Relaxed structures: Fm-3m NaCl(100) on Pnma LaRhO3(001)

6 cells of NaCl(100) on 2 of LaRhO3(001), with [011] along [010]; the film is strained by +0.4% and −2.8% in the plane and +0.7% along its normal. The learned potential PET-MAD placed the film on the substrate, for up to three pairs of terminations. DFT then relaxed up to 6 Å on each side of the interface, with the rest of the substrate held and the rest of the film rigid, and the same atoms of each slab alone.

The interface (42 Cl, 32 La, 42 Na, 96 O and 32 Rh atoms), relaxed in r2SCAN+rVV10:
244
Lattice="0 7.8813 0 -11.4416 0 0 0 0 53.76" pbc="T T F"
O -10.459 4.111 6.689
O -4.739 4.111 6.689
O -10.457 7.739 6.687
O -4.736 7.739 6.687
O -8.714 1.978 7.204
O -2.994 1.978 7.204
La -11.158 1.984 7.505
La -5.437 1.984 7.505
La -5.902 5.925 7.489
La -0.182 5.925 7.489
Rh -8.765 0.033 7.704
Rh -3.044 0.033 7.704
Rh -8.765 3.927 7.707
Rh -3.044 3.927 7.707
O -8.373 5.92 7.905
O -2.652 5.92 7.905
O -6.889 0.377 8.658
O -1.168 0.377 8.658
O -6.898 3.576 8.661
O -1.177 3.576 8.661
O -9.692 0.349 9.42
O -3.971 0.349 9.42
O -9.725 3.548 9.395
O -4.004 3.548 9.395
O -11.274 5.913 9.784
O -5.553 5.913 9.784
Rh -5.729 0.002 10.335
Rh -0.008 0.002 10.335
La -8.179 1.971 10.257
La -2.458 1.971 10.257
Rh -5.732 3.942 10.335
Rh -0.012 3.942 10.335
La -8.88 5.909 10.382
La -3.159 5.909 10.382
O -5.847 1.973 10.899
O -0.127 1.973 10.899
O -7.443 4.339 11.429
O -1.722 4.339 11.429
O -7.435 7.477 11.432
O -1.714 7.477 11.432
O -10.296 4.331 12.027
O -4.575 4.331 12.027
O -10.296 7.491 12.027
O -4.575 7.491 12.027
O -8.712 1.97 12.568
O -2.991 1.97 12.568
La -6.068 5.911 13.022
La -0.347 5.911 13.022
Rh -8.581 0 13.105
Rh -2.86 0 13.105
Rh -8.581 3.941 13.105
Rh -2.86 3.941 13.105
La -11.094 1.97 13.188
La -5.374 1.97 13.188
O -8.45 5.911 13.642
O -2.73 5.911 13.642
O -6.867 0.39 14.183
O -1.146 0.39 14.183
O -6.867 3.55 14.183
O -1.146 3.55 14.183
O -9.727 0.39 14.784
O -4.006 0.39 14.784
O -9.727 3.55 14.784
O -4.006 3.55 14.784
O -11.311 5.911 15.325
O -5.59 5.911 15.325
La -8.234 1.97 15.779
La -2.513 1.97 15.779
Rh -5.721 0 15.862
Rh 0 0 15.862
Rh -5.721 3.941 15.862
Rh 0 3.941 15.862
La -8.928 5.911 15.945
La -3.208 5.911 15.945
O -5.851 1.97 16.399
O -0.131 1.97 16.399
O -7.435 4.331 16.939
O -1.715 4.331 16.939
O -7.435 7.491 16.939
O -1.715 7.491 16.939
O -10.296 4.331 17.541
O -4.575 4.331 17.541
O -10.296 7.491 17.541
O -4.575 7.491 17.541
O -8.712 1.97 18.082
O -2.991 1.97 18.082
La -6.068 5.911 18.536
La -0.347 5.911 18.536
Rh -8.581 0 18.619
Rh -2.86 0 18.619
Rh -8.581 3.941 18.619
Rh -2.86 3.941 18.619
La -11.094 1.97 18.701
La -5.374 1.97 18.701
O -8.45 5.911 19.156
O -2.73 5.911 19.156
O -6.867 0.39 19.696
O -1.146 0.39 19.696
O -6.867 3.55 19.696
O -1.146 3.55 19.696
O -9.727 0.39 20.298
O -4.006 0.39 20.298
O -9.727 3.55 20.298
O -4.006 3.55 20.298
O -11.311 5.911 20.839
O -5.59 5.911 20.839
La -8.234 1.97 21.293
La -2.513 1.97 21.293
Rh -5.721 0 21.375
Rh 0 0 21.375
Rh -5.721 3.941 21.375
Rh 0 3.941 21.375
La -8.928 5.911 21.458
La -3.208 5.911 21.458
O -5.851 1.97 21.912
O -0.131 1.97 21.912
O -7.435 4.331 22.453
O -1.715 4.331 22.453
O -7.435 7.491 22.453
O -1.715 7.491 22.453
O -10.277 4.344 23.029
O -4.565 4.317 23.05
O -10.277 7.479 23.029
O -4.565 7.505 23.05
O -8.771 1.971 23.597
O -2.905 1.971 23.593
La -6.043 5.911 24.037
Rh -2.845 0.002 24.135
Rh -2.845 3.939 24.135
La -0.273 5.911 24.09
Rh -8.615 0.004 24.155
La -11.109 1.971 24.235
La -5.262 1.971 24.213
Rh -8.615 3.937 24.155
O -2.692 5.911 24.641
O -8.434 5.911 24.72
O -1.09 0.239 25.03
O -6.871 0.411 25.05
O -1.09 3.702 25.03
O -6.872 3.53 25.05
O -9.826 0.368 25.846
O -3.979 0.374 25.797
O -9.826 3.574 25.846
O -3.98 3.568 25.797
O -5.439 5.912 26.418
O -11.333 5.912 26.586
Rh -5.843 3.945 26.676
Rh -5.843 7.878 26.677
Rh -0.301 0.059 26.812
Rh -0.301 3.884 26.812
La -8.25 1.971 26.902
La -2.997 5.912 26.946
La -8.873 5.912 27.032
O -5.801 1.971 27.203
La -2.903 1.971 27.322
O -0.42 1.971 27.302
O -7.532 4.136 27.73
O -7.532 7.688 27.73
O -1.98 4.071 27.919
O -1.98 7.753 27.919
Cl -4.533 5.912 29.732
Na -6.606 3.964 29.856
Na -6.606 7.861 29.855
Cl -4.398 1.972 30.037
Cl -8.532 1.972 30.057
Na -2.491 4.029 30.225
Cl -8.588 5.913 30.233
Na -2.491 7.796 30.225
Cl -0.647 5.912 30.43
Na -10.389 0.055 30.462
Cl -0.78 1.972 30.479
Na -10.389 3.889 30.462
Cl -6.482 0.002 32.862
Na -4.571 1.972 32.916
Cl -6.482 3.942 32.862
Na -8.365 1.972 33.007
Cl -2.711 3.972 33.044
Na -8.39 5.913 33.019
Na -4.608 5.913 32.974
Cl -2.711 7.853 33.044
Cl -10.276 0.022 33.143
Na -0.809 1.972 33.13
Cl -10.276 3.922 33.143
Na -0.759 5.913 33.111
Na -10.306 0.002 35.841
Na -6.492 0.002 35.841
Na -2.678 0.002 35.841
Cl -8.399 1.972 35.841
Cl -4.585 1.972 35.841
Cl -0.772 1.972 35.841
Na -10.306 3.943 35.841
Na -6.492 3.943 35.841
Na -2.678 3.943 35.841
Cl -8.399 5.913 35.841
Cl -4.585 5.913 35.841
Cl -0.772 5.913 35.841
Cl -10.306 0.002 38.636
Cl -6.492 0.002 38.636
Cl -2.678 0.002 38.636
Na -8.399 1.972 38.636
Na -4.585 1.972 38.636
Na -0.772 1.972 38.636
Cl -10.306 3.943 38.636
Cl -6.492 3.943 38.636
Cl -2.678 3.943 38.636
Na -8.399 5.913 38.636
Na -4.585 5.913 38.636
Na -0.772 5.913 38.636
Na -10.306 0.002 41.431
Na -6.492 0.002 41.431
Na -2.678 0.002 41.431
Cl -8.399 1.972 41.431
Cl -4.585 1.972 41.431
Cl -0.772 1.972 41.431
Na -10.306 3.943 41.431
Na -6.492 3.943 41.431
Na -2.678 3.943 41.431
Cl -8.399 5.913 41.431
Cl -4.585 5.913 41.431
Cl -0.772 5.913 41.431
Cl -10.302 0.001 44.212
Cl -6.488 0.001 44.212
Cl -2.674 0.001 44.212
Na -8.389 1.976 44.243
Na -4.575 1.976 44.243
Na -0.761 1.976 44.243
Cl -10.302 3.942 44.212
Cl -6.488 3.942 44.212
Cl -2.674 3.942 44.212
Na -8.389 5.917 44.243
Na -4.575 5.917 44.243
Na -0.761 5.917 44.243
Na -10.303 0 46.963
Na -6.489 0 46.963
Na -2.675 0 46.963
Na -10.303 3.941 46.963
Na -6.489 3.941 46.963
Na -2.675 3.941 46.963
Cl -8.396 1.97 47.074
Cl -4.582 1.97 47.074
Cl -0.768 1.97 47.074
Cl -8.396 5.91 47.074
Cl -4.582 5.91 47.074
Cl -0.768 5.91 47.074

The strained slab of Fm-3m NaCl(100) alone (42 Cl and 42 Na atoms), relaxed in r2SCAN+rVV10:
84
Lattice="0 7.8813 0 -11.4416 0 0 0 0 30.24" pbc="T T F"
Cl -8.413 1.967 6.686
Cl -4.601 1.968 6.686
Cl -0.786 1.968 6.686
Cl -8.413 5.909 6.686
Cl -4.601 5.909 6.686
Cl -0.786 5.908 6.686
Na -6.506 0 6.796
Na -10.32 3.936 6.8
Na -6.507 3.939 6.798
Na -2.692 3.941 6.796
Na -10.319 7.88 6.799
Na -2.693 7.879 6.797
Cl -6.505 0.001 9.541
Na -8.413 1.969 9.504
Na -4.604 1.968 9.505
Na -0.787 1.97 9.502
Cl -10.321 3.938 9.541
Cl -6.509 3.94 9.541
Cl -2.694 3.938 9.542
Na -8.412 5.911 9.502
Na -4.599 5.911 9.503
Na -0.787 5.909 9.504
Cl -10.32 7.88 9.541
Cl -2.693 7.88 9.54
Na -10.322 0.001 12.321
Na -6.508 0.001 12.321
Na -2.694 0.001 12.321
Cl -8.415 1.972 12.321
Cl -4.601 1.972 12.321
Cl -0.787 1.972 12.321
Na -10.322 3.942 12.321
Na -6.508 3.942 12.321
Na -2.694 3.942 12.321
Cl -8.415 5.912 12.321
Cl -4.601 5.912 12.321
Cl -0.787 5.912 12.321
Cl -10.322 0.001 15.117
Cl -6.508 0.001 15.117
Cl -2.694 0.001 15.117
Na -8.415 1.972 15.117
Na -4.601 1.972 15.117
Na -0.787 1.972 15.117
Cl -10.322 3.942 15.117
Cl -6.508 3.942 15.117
Cl -2.694 3.942 15.117
Na -8.415 5.912 15.117
Na -4.601 5.912 15.117
Na -0.787 5.912 15.117
Na -10.322 0.001 17.912
Na -6.508 0.001 17.912
Na -2.694 0.001 17.912
Cl -8.415 1.972 17.912
Cl -4.601 1.972 17.912
Cl -0.787 1.972 17.912
Na -10.322 3.942 17.912
Na -6.508 3.942 17.912
Na -2.694 3.942 17.912
Cl -8.415 5.912 17.912
Cl -4.601 5.912 17.912
Cl -0.787 5.912 17.912
Cl -10.318 0.001 20.693
Cl -6.504 0.001 20.693
Cl -2.69 0.001 20.693
Na -8.405 1.975 20.723
Na -4.591 1.975 20.723
Na -0.777 1.975 20.723
Cl -10.318 3.941 20.693
Cl -6.504 3.941 20.693
Cl -2.69 3.941 20.693
Na -8.405 5.916 20.723
Na -4.591 5.916 20.723
Na -0.777 5.916 20.723
Na -10.319 0 23.444
Na -6.505 0 23.444
Na -2.691 0 23.444
Na -10.319 3.94 23.444
Na -6.505 3.94 23.444
Na -2.691 3.94 23.444
Cl -8.412 1.969 23.554
Cl -4.598 1.969 23.554
Cl -0.784 1.969 23.554
Cl -8.412 5.909 23.554
Cl -4.598 5.909 23.554
Cl -0.784 5.909 23.554
